Relaxed surfaces of Cs3AsSe3 (P213)

Miller indices refer to the conventional cell with roughly a = 10.2 Å. A slab's termination, or an adsorbate's site, needn't be the most stable one. Unless it was free, the lattice is the bulk crystal's, which may come from another functional.

A (110) slab (8 As, 24 Cs and 24 Se atoms), relaxed in r2SCAN+rVV10 with the first 24 atoms held:
56
Lattice="10.473 0 0 0 14.8111 0 0 0 30.5108" pbc="T T F"
Cs 0.674 3.703 12.451
Cs 5.897 11.108 12.47
Se 2.73 9.555 12.689
Cs 4.576 2.769 13.404
Cs 7.113 6.357 13.404
Cs 9.799 10.155 13.404
As 2.361 14.448 13.404
As 2.875 7.406 13.767
Se 4.644 14.015 14.043
Se 0.592 6.767 14.2
Cs 8.596 0 14.453
Se 1.604 1.354 14.915
Se 6.84 9.754 15.596
Cs 3.36 11.108 16.058
Se 5.829 4.341 16.311
Se 9.881 11.904 16.468
As 8.112 3.703 16.744
Cs 4.562 0.953 17.107
Cs 1.877 4.751 17.107
Cs 9.812 8.34 17.107
As 7.598 11.472 17.107
Se 7.966 1.553 17.822
Cs 0.661 0 18.041
Cs 5.911 7.406 18.06
Se 6.41 3.129 8.57
Cs 5.512 7.449 9.048
Se 5.65 11.316 9.001
Cs 9.433 0.99 9.22
Cs 2.98 3.605 9.195
Se 9.907 4.417 9.194
As 7.974 10.925 9.379
As 7.706 4.284 10.176
Cs 2.013 12.086 10.379
Cs 0.716 7.482 10.481
Cs 5.846 14.746 10.452
Se 8.032 8.899 10.707
Se 8.81 12.634 10.914
Se 2.414 0.718 11.218
Se 3.643 5.977 11.943
Se 7.859 2.707 12.015
Se 2.622 8.401 18.496
Se 8.879 5.132 18.567
Se 7.65 10.391 19.293
Se 3.574 13.285 19.597
Se 2.796 2.209 19.803
Cs 5.952 3.627 20.03
Cs 0.609 11.173 20.059
Cs 7.249 13.834 20.132
As 2.469 6.825 20.335
As 2.738 0.183 21.132
Se 4.671 6.691 21.316
Cs 8.216 7.503 21.315
Cs 4.196 10.118 21.29
Cs 0.276 3.659 21.463
Se 0.413 14.604 21.51
Se 1.173 7.979 21.941

A (211) slab (12 As, 36 Cs and 36 Se atoms), relaxed in r2SCAN+rVV10 with the first 42 atoms held:
84
Lattice="14.8111 0 0 0 18.1398 0 0 0 30.9583" pbc="T T F"
Se 6.69 6.226 12.466
Se 0.639 2.715 12.603
Se 11.824 14.809 12.81
Se 10.312 0.179 12.945
Cs 13.858 8.681 13.247
Cs 8.454 13.177 13.192
Se 2.192 16.108 13.27
Cs 13.877 17.758 13.258
Se 12.661 5.183 13.476
As 7.769 4.387 13.588
Se 6.052 2.715 13.842
Se 1.511 6.226 13.844
Se 10.47 10.062 13.822
As 0 4.387 14.217
Se 5.057 11.23 14.235
Cs 7.406 8.681 14.898
Cs 7.406 17.758 14.876
Cs 0 13.177 15.009
Cs 2.654 1.084 15.33
Cs 4.637 5.665 15.396
Cs 4.656 14.727 15.385
As 3.34 10.433 15.726
Se 8.202 5.183 15.82
Cs 11.108 2.796 15.935
Cs 11.108 7.191 15.935
As 11.108 11.026 15.935
Cs 11.108 16.284 15.935
Se 13.258 10.062 16.439
Se 14.096 0.179 16.741
Se 8.044 14.809 16.879
Se 4.418 8.762 17.086
Se 2.907 12.273 17.221
Cs 6.452 2.634 17.523
Cs 1.049 7.13 17.468
Se 9.597 10.062 17.545
Cs 6.471 11.712 17.534
Se 5.256 17.276 17.751
As 0.363 16.48 17.864
Se 8.917 0.179 18.12
Se 3.064 4.015 18.097
Se 13.457 14.809 18.118
As 7.406 16.48 18.493
Se 1.055 12.364 8.758
Se 14.021 9.055 9.712
Cs 0.912 15.946 9.846
Se 12.383 17.258 9.94
As 1.204 10.396 10.038
Se 3.758 0.045 10.434
Cs 12.811 12.293 10.449
Cs 0.1 5.771 10.625
Cs 7.427 0.335 10.733
Cs 12.118 2.425 11.064
Cs 3.611 13.3 11.296
Cs 3.859 3.617 11.4
As 10.745 16.447 11.439
Cs 10.113 7.119 11.823
Se 5.981 15.696 12.23
Cs 3.512 8.712 12.347
Se 1.013 11.245 12.304
As 4.189 17.311 12.578
Se 12.75 5.409 18.483
Cs 7.476 6.915 18.905
Cs 0.075 11.653 19.023
Cs 10.64 13.08 19.147
Cs 0.038 2.676 19.284
As 10.825 4.508 19.62
Cs 3.278 14.761 19.643
Cs 12.027 17.781 19.749
Cs 11.986 8.805 19.824
Se 0.787 17.28 20.087
As 3.592 5.188 20.151
Cs 3.801 1.38 20.499
Se 5.799 4.364 20.653
Cs 3.701 9.235 20.775
Se 11.711 2.849 21.101
Se 0.399 8.764 21.056
Se 10.115 6.203 21.155
Se 2.19 4.237 21.774
Se 12.81 11.667 21.852
Se 1.9 12.143 21.983
Cs 13.697 5.69 22.127
Cs 14.378 14.687 22.246
Cs 8.513 3.416 22.473
As 0.078 10.627 22.555

A (210) slab (12 As, 36 Cs and 36 Se atoms), relaxed in r2SCAN+rVV10 with the first 38 atoms held:
84
Lattice="10.473 0 0 0 23.4184 0 0 0 31.7158" pbc="T T F"
Cs 5.897 7.321 12.63
As 2.875 3.398 12.69
Se 0.592 2.655 12.898
Se 2.507 11.897 12.874
Cs 9.799 6.121 13.215
Cs 4.562 19.639 13.817
Se 5.829 23.105 14.134
Se 7.743 13.864 14.158
As 8.112 22.362 14.342
Cs 0.661 18.439 14.402
As 2.361 10.194 14.572
Se 7.966 19.982 14.686
Se 4.644 9.581 15.041
Cs 0.674 14.352 14.954
Cs 1.877 23.242 15.019
Se 6.84 5.048 15.167
Se 3.633 16.558 15.267
Cs 4.576 13.165 15.562
Cs 8.596 10.207 15.682
Cs 3.36 6.186 16.034
Cs 9.812 3.228 16.153
Se 8.869 23.253 16.449
Se 1.604 11.345 16.549
Se 9.881 6.812 16.675
Cs 7.113 16.569 16.697
Cs 5.911 2.04 16.762
Se 2.73 19.829 17.03
As 7.598 6.199 17.144
Cs 5.897 21.372 17.313
As 2.875 17.449 17.373
Se 2.507 2.529 17.557
Se 0.592 16.706 17.582
Cs 9.799 20.172 17.898
Cs 4.562 10.272 18.501
Se 7.743 4.496 18.842
Se 5.829 13.738 18.817
As 8.112 12.995 19.026
Cs 0.661 9.072 19.086
Cs 4.795 5.448 8.948
Se 0.586 20.415 8.985
Se 5.7 8.796 9.474
Cs 0.611 4.057 9.702
As 7.991 8.152 9.658
Cs 3.561 22.373 9.69
Se 7.99 5.751 10.165
Cs 8.004 18.411 10.226
Se 4.022 19.032 10.222
Se 3.648 2.468 10.628
Se 6.726 14.861 10.638
As 1.705 19.367 10.8
Cs 1.995 8.981 10.964
Cs 9.64 12.789 11.056
Cs 9.696 22.879 11.106
Cs 3.322 15.867 11.587
Se 8.828 9.216 11.68
Cs 5.932 11.568 11.862
Se 10.025 16.06 11.984
Se 2.711 5.747 12.117
Se 1.775 21.169 12.412
Cs 6.745 2.718 12.495
As 7.725 15.705 12.624
As 2.488 0.688 19.092
Cs 1.508 13.675 19.221
Se 7.012 18.642 19.304
Se 7.947 10.646 19.599
Se 4.788 0.333 19.732
Cs 0.695 4.825 19.854
Se 3.592 7.177 20.036
Cs 8.559 0.525 20.128
Cs 4.46 16.932 20.61
Cs 4.404 3.604 20.66
Cs 7.232 7.412 20.752
As 6.941 20.444 20.916
Se 1.49 1.532 21.078
Se 8.885 13.925 21.088
Se 9.258 20.779 21.494
Cs 2.767 21.4 21.49
Se 2.754 10.642 21.551
Cs 5.847 12.335 22.014
Cs 8.798 17.439 22.026
As 2.754 8.241 22.058
Se 0.463 7.597 22.242
Se 5.823 19.396 22.73
Cs 10.031 10.945 22.768

A (201) slab (12 As, 36 Cs and 36 Se atoms), relaxed in r2SCAN+rVV10 with the first 48 atoms held:
84
Lattice="10.473 0 0 0 23.4184 0 0 0 32.4422" pbc="T T F"
Se 8.869 0.691 12.344
Cs 4.562 19.639 12.407
Se 0.592 10.184 12.494
Se 6.84 13.46 12.874
Cs 3.36 14.89 12.884
Se 7.966 20.434 12.896
Cs 4.576 6.139 13.004
Se 9.881 15.775 13.022
Cs 0.661 19.03 13.595
As 7.598 15.567 13.764
As 2.361 3.168 13.994
Cs 5.897 23.123 14.164
Se 4.644 2.96 14.737
Cs 9.812 12.595 14.755
Cs 8.596 3.844 14.874
Se 1.604 5.275 14.885
Se 2.73 21.719 14.863
Se 5.829 8.551 15.264
Se 3.633 18.044 15.415
Cs 9.799 22.514 15.352
As 8.112 8.082 15.876
Cs 1.877 9.191 15.889
Cs 5.911 12.011 15.954
Se 7.743 15.223 16.145
Se 2.507 12.879 16.297
Cs 0.674 16.091 16.488
Cs 7.113 18.911 16.553
As 2.875 20.021 16.566
Se 8.869 10.058 17.028
Cs 4.562 5.588 17.091
Se 0.592 19.552 17.178
Cs 3.36 0.839 17.568
Se 7.966 6.383 17.579
Se 6.84 22.827 17.557
Se 9.881 1.724 17.705
Cs 4.576 15.507 17.687
Cs 0.661 4.979 18.278
As 7.598 1.516 18.448
As 2.361 12.535 18.678
Cs 5.897 9.072 18.848
Se 4.644 12.327 19.42
Cs 9.812 21.963 19.438
Se 2.73 7.668 19.546
Cs 8.596 13.212 19.558
Se 1.604 14.642 19.568
Se 5.829 17.918 19.948
Cs 9.799 8.463 20.035
Se 3.633 3.993 20.098
Se 6.708 4.751 8.35
Se 10.058 6.511 8.613
Cs 3.38 5.92 8.741
Cs 1.005 9.8 8.813
As 7.794 6.523 9.465
Cs 9.644 3.212 9.692
Se 2.626 12.517 10.347
Cs 9.614 13.281 10.672
Se 5.629 22.561 10.743
Se 3.727 8.881 10.768
Cs 5.962 2.664 11.172
As 7.951 22.143 11.201
Se 2.465 3.557 11.594
Cs 2.001 0.092 11.833
Se 7.918 5.728 11.786
Cs 0.733 6.78 11.918
Cs 7.173 9.407 11.996
As 2.872 10.805 11.973
Cs 1.937 18.695 20.446
As 8.108 17.297 20.469
Cs 5.97 21.323 20.524
Cs 7.238 4.592 20.609
Se 2.681 22.374 20.656
Se 7.702 1.127 20.848
As 2.715 5.959 21.241
Cs 0.725 2.02 21.27
Se 0.392 5.541 21.699
Se 8.964 19.221 21.674
Cs 4.377 14.821 21.77
Se 7.863 15.586 22.095
Cs 4.408 1.472 22.75
As 2.557 21.579 22.977
Cs 6.241 18.302 23.629
Cs 8.616 22.182 23.701
Se 4.822 21.592 23.83
Se 1.471 23.351 24.092

A (310) slab (16 As, 48 Cs and 48 Se atoms), relaxed in r2SCAN+rVV10 with the first 64 atoms held:
112
Lattice="10.473 0 0 0 33.1187 0 0 0 32.46" pbc="T T F"
Se 7.966 14.317 12.41
As 8.112 16.722 12.407
Se 9.881 0.997 12.516
Se 3.633 10.845 12.501
Se 2.507 29.752 12.785
As 7.598 0.325 12.894
Se 1.604 5.503 13.033
Cs 1.877 17.497 13.2
Cs 7.113 10.654 13.918
Se 6.84 22.648 14.086
As 2.361 27.826 14.225
Se 7.743 31.517 14.334
Se 8.869 17.306 14.618
Se 4.644 27.153 14.603
As 2.875 11.429 14.712
Se 2.73 13.834 14.709
Cs 4.562 4.164 14.814
Se 0.592 10.664 14.814
Cs 9.812 20.707 14.805
Cs 3.36 23.652 15.105
Cs 0.661 2.894 15.223
Cs 5.897 15.321 15.208
Cs 5.911 19.445 15.24
Cs 0.674 31.889 15.191
Cs 8.596 27.682 15.325
Se 5.829 7.551 15.617
Cs 9.799 14.051 15.617
Cs 4.576 30.627 15.626
Se 7.966 4.381 15.722
As 8.112 6.786 15.718
Se 3.633 0.91 15.813
Se 9.881 24.181 15.828
Se 2.507 19.816 16.096
As 7.598 23.508 16.206
Se 1.604 28.686 16.345
Cs 1.877 7.562 16.512
Cs 7.113 0.718 17.23
Se 6.84 12.712 17.398
As 2.361 17.89 17.537
Se 7.743 21.582 17.646
Se 8.869 7.37 17.93
Se 4.644 17.218 17.914
As 2.875 1.493 18.024
Se 2.73 3.899 18.021
Se 0.592 0.729 18.126
Cs 9.812 10.771 18.117
Cs 4.562 27.347 18.126
Cs 3.36 13.716 18.417
Cs 5.897 5.386 18.52
Cs 0.674 21.953 18.503
Cs 0.661 26.077 18.535
Cs 5.911 9.509 18.552
Cs 8.596 17.746 18.637
Cs 9.799 4.115 18.929
Cs 4.576 20.692 18.937
Se 5.829 30.734 18.929
Se 7.966 27.564 19.034
As 8.112 29.969 19.03
Se 9.881 14.245 19.14
Se 3.633 24.093 19.124
Se 2.507 9.881 19.408
As 7.598 13.572 19.518
Se 1.604 18.75 19.656
Cs 1.877 30.745 19.824
Cs 4.841 23.78 8.023
Cs 0.637 22.172 8.499
Se 5.745 27.046 8.989
As 8.037 26.4 9.101
Se 3.727 20.587 9.293
Se 8.047 23.955 9.301
Se 2.522 6.594 9.514
Cs 2.037 27.096 10.444
Se 6.782 32.705 10.816
As 2.474 4.68 10.872
Cs 6.965 20.602 10.945
Se 2.73 23.725 11.1
Cs 9.761 30.885 11.139
Se 8.877 27.219 11.242
Se 4.779 4.072 11.297
Cs 4.722 14.177 11.378
As 2.919 21.312 11.39
Se 0.637 20.517 11.504
Cs 0.76 8.483 11.754
Cs 5.965 29.424 11.752
Cs 3.547 0.853 11.908
Cs 8.405 4.041 11.914
Cs 5.91 25.223 11.949
Cs 4.753 7.382 12.043
Cs 0.685 12.809 11.964
Se 5.822 17.425 12.258
Cs 9.883 23.972 12.31
Cs 7.285 24.207 19.912
Se 6.965 2.595 20.409
As 2.429 7.955 20.848
Se 7.645 11.624 20.942
Se 2.753 27.278 21.201
Se 4.761 7.428 21.305
As 2.803 24.814 21.303
Se 8.846 30.516 21.254
Se 0.527 24.139 21.434
Cs 9.928 0.898 21.72
Cs 3.139 4.358 21.79
Cs 8.727 7.509 21.764
Cs 0.47 12.055 21.819
Cs 5.944 28.593 21.809
Cs 5.886 32.911 21.886
Se 9.912 4.254 22.411
Cs 10.051 27.341 22.451
As 7.575 3.64 22.573
Cs 4.583 10.547 22.592
Se 1.533 8.788 22.866
Se 7.493 1.849 24.081

A (111) slab (8 As, 24 Cs and 24 Se atoms), relaxed in r2SCAN+rVV10 with the first 20 atoms held:
56
Lattice="14.8111 0 0 7.4056 12.8268 0 0 0 28.4126" pbc="T T F"
Se 13.258 6.091 12.229
Se 17.718 8.436 12.229
Se 13.457 11.126 12.229
Cs 4.637 1.598 12.711
Cs 11.108 3.217 12.711
Cs 6.471 8.012 12.711
Se 8.202 1.285 13.272
Se 4.418 5.081 13.272
Se 9.597 6.46 13.272
Cs 15.86 3.67 14.176
Cs 14.811 8.551 14.237
Cs 10.06 10.084 14.176
Cs 18.514 11.9 14.176
Cs 12.062 5.863 15.727
Cs 18.514 7.514 15.727
Cs 13.858 12.276 15.727
Se 3.064 0.943 15.808
Se 12.462 2.182 15.808
Se 6.69 9.702 15.808
Cs 7.406 4.276 15.888
Cs 0 0 8.201
Se 6.861 0.914 9.687
Cs 13.73 3.872 9.671
Se 10.588 5.485 9.687
Se 4.767 6.427 9.687
Cs 19.404 9.954 9.671
Cs 11.299 11.827 9.671
Cs 14.811 8.551 10.213
Se 12.684 0.493 10.849
Se 1.49 1.596 10.849
Se 8.043 10.738 10.849
Cs 7.406 4.276 10.879
As 18.051 6.147 11.449
As 11.109 6.947 11.449
As 15.274 12.56 11.449
As 0 0 11.862
Se 15.439 6.413 17.226
Se 12.645 9.076 17.226
Se 16.349 10.164 17.226
Cs 0 0 17.317
As 10.749 1.726 17.383
As 3.526 2.655 17.383
As 7.942 8.446 17.383
As 14.811 8.551 18.16
Se 5.689 2.148 18.255
Se 10.106 3.852 18.255
Se 6.422 6.826 18.255
Cs 13.648 3.689 19
Cs 19.604 9.975 19
Cs 11.182 11.99 19
Se 11.84 0.681 19.243
Se 2.076 2.233 19.243
Se 8.301 9.913 19.243
Cs 8.384 0.45 19.556
Cs 3.603 5.341 19.556
Cs 10.23 7.036 19.556

A (110) slab (8 As, 24 Cs and 24 Se atoms), relaxed in r2SCAN+rVV10 with the first 28 atoms held:
56
Lattice="10.473 0 0 0 14.8111 0 0 0 32.7965" pbc="T T F"
Se 7.743 10.393 12.994
Se 3.633 13.3 13.193
Cs 5.897 3.703 13.613
Cs 0.674 11.108 13.594
Se 2.73 2.15 13.832
Cs 9.799 2.75 14.547
As 2.361 7.042 14.547
Cs 4.576 10.174 14.547
Cs 7.113 13.762 14.547
As 2.875 0 14.91
Se 4.644 6.61 15.185
Se 0.592 14.173 15.343
Cs 8.596 7.406 15.596
Se 1.604 8.759 16.058
Se 6.84 2.349 16.738
Cs 3.36 3.703 17.201
Se 5.829 11.747 17.454
Se 9.881 4.499 17.611
As 8.112 11.108 17.886
Cs 9.812 0.934 18.25
As 7.598 4.066 18.25
Cs 4.562 8.359 18.25
Cs 1.877 12.157 18.25
Se 7.966 8.959 18.965
Cs 5.911 0 19.203
Cs 0.661 7.406 19.184
Se 8.869 12.62 19.603
Se 2.507 0.715 19.803
Cs 7.882 13.98 8.396
Se 6.565 10.742 9.395
Se 5.473 4.213 10.151
Se 9.948 12.019 10.301
As 7.82 3.78 10.352
Cs 9.599 8.602 10.391
Cs 4.678 0.804 10.843
As 7.665 11.886 11.13
Se 7.992 1.582 11.404
Cs 5.766 7.698 11.357
Cs 1.911 4.782 11.557
Cs 0.677 0.037 11.806
Se 8.698 5.314 12.01
Se 2.391 8.134 12.418
Se 7.627 2.975 20.379
Se 3.461 5.794 20.786
Cs 5.913 11.071 20.991
Cs 7.147 6.326 21.24
Cs 0.529 3.41 21.44
Se 2.755 9.526 21.393
As 2.428 14.033 21.667
Cs 9.914 10.304 21.953
Cs 4.362 2.507 22.405
As 2.583 7.328 22.445
Se 4.712 13.9 22.496
Se 0.236 6.896 22.645
Se 1.328 0.366 23.402
Cs 2.646 11.94 24.4

A (310) slab (16 As, 48 Cs and 48 Se atoms), relaxed in r2SCAN+rVV10 with the first 36 atoms held:
112
Lattice="10.473 0 0 0 33.1187 0 0 0 29.6122" pbc="T T F"
Se 2.507 6.569 12.375
As 7.598 10.261 12.485
Se 1.604 15.438 12.623
Cs 1.877 27.433 12.791
Cs 7.113 20.589 13.509
Se 6.84 32.584 13.677
As 2.361 4.643 13.816
Se 7.743 8.334 13.925
Se 4.644 3.97 14.193
Se 8.869 27.241 14.209
As 2.875 21.365 14.303
Se 2.73 23.77 14.3
Cs 4.562 14.1 14.404
Se 0.592 20.6 14.405
Cs 9.812 30.642 14.396
Cs 3.36 0.469 14.696
Cs 0.674 8.706 14.782
Cs 0.661 12.83 14.814
Cs 5.897 25.257 14.799
Cs 5.911 29.381 14.831
Cs 8.596 4.499 14.916
Cs 4.576 7.444 15.216
Se 5.829 17.486 15.208
Cs 9.799 23.986 15.208
Se 7.966 14.317 15.312
As 8.112 16.722 15.309
Se 9.881 0.997 15.419
Se 3.633 10.845 15.403
Se 2.507 29.752 15.687
As 7.598 0.325 15.797
Se 1.604 5.503 15.935
Cs 1.877 17.497 16.103
Cs 7.113 10.654 16.821
Se 6.84 22.648 16.989
As 2.361 27.826 17.128
Se 7.743 31.517 17.237
Cs 5.375 16.244 8.041
Cs 1.667 32.843 8.119
Se 6.44 4.327 8.429
Se 9.264 1.713 8.535
Cs 8.95 24.993 8.789
As 8.665 3.96 9.005
Se 2.151 16.283 9.044
As 7.274 19.485 9.043
Cs 3.38 28.269 8.951
Cs 7.681 12.145 9.111
Se 4.666 31.469 9.484
Se 1.623 25.524 9.71
Se 8.16 21.364 9.959
Cs 1.722 3.891 10.069
Se 7.685 17.69 10.439
Se 6.601 9.351 10.502
As 2.356 14.468 10.524
Cs 6.11 1.637 10.732
Se 4.781 13.969 10.713
Cs 9.671 7.471 10.807
Cs 4.583 23.969 10.814
Cs 7.732 30.278 10.816
Se 1.117 30.542 10.798
Cs 0.571 18.706 11.233
Se 2.702 0.855 11.279
Se 8.861 4.091 11.43
As 3.218 31.646 11.379
Cs 5.874 6.017 11.491
Cs 0.726 22.763 11.46
Cs 3.407 10.606 11.681
Se 9.835 10.947 11.806
Se 5.854 27.325 11.774
Cs 9.782 0.739 11.929
Cs 4.451 17.397 11.902
Cs 8.664 14.651 11.97
As 8.119 26.557 12.026
Se 3.628 20.784 12.119
Se 7.936 24.169 12.127
Se 2.699 13.917 17.485
Se 8.864 17.302 17.493
As 2.883 11.53 17.586
Cs 3.428 23.435 17.643
Cs 4.545 4.229 17.683
Cs 9.687 20.69 17.71
Se 0.617 10.761 17.838
Se 4.598 27.139 17.807
Cs 8.644 27.481 17.931
Cs 0.637 32.07 18.121
Se 3.624 0.877 18.182
As 8.455 6.44 18.233
Cs 5.962 15.323 18.152
Se 7.939 4.113 18.334
Cs 5.807 19.381 18.379
Se 6.353 7.545 18.814
Cs 2.495 7.809 18.796
Cs 9.82 14.118 18.799
Cs 4.435 30.615 18.805
Cs 0.873 3.331 18.881
Se 10.018 24.117 18.899
As 7.593 23.619 19.088
Se 1.364 28.736 19.11
Se 2.449 20.396 19.173
Cs 6.959 1.076 19.543
Se 2.924 16.722 19.653
Se 6.859 12.562 19.902
Se 9.902 6.617 20.128
Cs 2.445 25.941 20.501
As 3.429 1.008 20.608
As 2.037 18.602 20.57
Se 7.388 21.804 20.568
Cs 8.617 9.817 20.662
Cs 3.713 13.093 20.823
Se 4.027 3.255 21.077
Se 1.204 0.641 21.183
Cs 6.904 5.244 21.493
Cs 0.138 21.843 21.572

A (100) slab (8 As, 24 Cs and 24 Se atoms), relaxed in r2SCAN+rVV10 with the first 34 atoms held:
56
Lattice="10.473 0 0 0 10.473 0 0 0 36.1414" pbc="T T F"
Cs 4.562 0.674 12.16
Se 7.966 1.604 12.242
Cs 5.897 4.576 12.174
Se 2.73 3.633 13.427
Cs 0.661 0.661 13.495
Cs 9.799 4.562 13.508
Se 9.881 7.966 14.438
Cs 3.36 7.113 14.711
As 7.598 8.112 15.196
Se 6.84 5.829 15.341
Se 3.633 0.592 15.564
As 2.875 2.875 15.709
Cs 7.113 1.877 16.194
Se 0.592 2.73 16.467
Cs 9.812 5.897 17.41
Cs 0.674 9.799 17.397
Se 7.743 8.869 17.478
Cs 5.911 5.911 18.745
Se 2.507 6.84 18.663
Cs 4.576 9.812 18.731
Se 5.829 2.507 19.675
Cs 1.877 3.36 19.947
As 8.112 2.361 20.432
Se 8.869 4.644 20.578
Se 1.604 9.881 20.8
As 2.361 7.598 20.946
Cs 8.596 8.596 21.43
Se 4.644 7.743 21.703
Cs 4.562 0.674 22.633
Cs 5.897 4.576 22.647
Se 7.966 1.604 22.715
Se 2.73 3.633 23.9
Cs 0.661 0.661 23.968
Cs 9.799 4.562 23.981
Cs 6.104 5.687 8.032
Cs 4.155 9.878 8.021
Se 2.679 6.661 8.24
Se 5.678 2.466 9.253
Cs 1.809 3.586 9.82
As 8.001 2.326 9.939
Se 8.806 4.59 10.025
As 2.779 7.41 10.487
Se 1.734 9.583 10.468
Se 5.137 7.862 10.852
Cs 8.72 8.536 11.025
Cs 3.483 7.174 25.116
Se 10.373 7.848 25.29
Se 6.971 6.127 25.673
As 8.016 8.3 25.655
Se 3.57 0.646 26.116
As 2.765 2.911 26.203
Cs 7.046 1.65 26.322
Se 0.441 2.77 26.889
Se 7.916 9.049 27.902
Cs 9.391 5.832 28.121
Cs 0.868 10.023 28.11
